Relaxed crystal structures

KO2 (I4/mmm), relaxed in PBE:
{"group": "I4/mmm", "cell": {"a": 3.964, "c": 6.77}, "sites": [["K", "2a", 0, 0, 0], ["O", "4e", 0, 0, 0.4007]]}

K4Cr3F12 (P4/mmm), relaxed in PBE:
{"group": "P4/mmm", "cell": {"a": 5.797, "c": 8.37}, "sites": [["K", "4i", 0, 0.5, 0.2829], ["Cr", "1a", 0, 0, 0], ["Cr", "1b", 0, 0, 0.5], ["Cr", "1c", 0.5, 0.5, 0], ["F", "2g", 0, 0, 0.2516], ["F", "2h", 0.5, 0.5, 0.2235], ["F", "4j", 0.2467, 0.2467, 0], ["F", "4k", 0.2303, 0.2303, 0.5]]}

K4Mn3F12 (Cmmm), relaxed in PBE:
{"group": "Cmmm", "cell": {"a": 8.786, "b": 11.821, "c": 5.76}, "sites": [["K", "4e", 0.25, 0.25, 0], ["K", "4h", 0.2894, 0, 0.5], ["Mn", "2a", 0, 0, 0], ["Mn", "4j", 0, 0.2435, 0.5], ["F", "4f", 0.25, 0.25, 0.5], ["F", "4g", 0.2158, 0, 0], ["F", "8n", 0, 0.1266, 0.2643], ["F", "8n", 0, 0.3535, 0.2697]]}
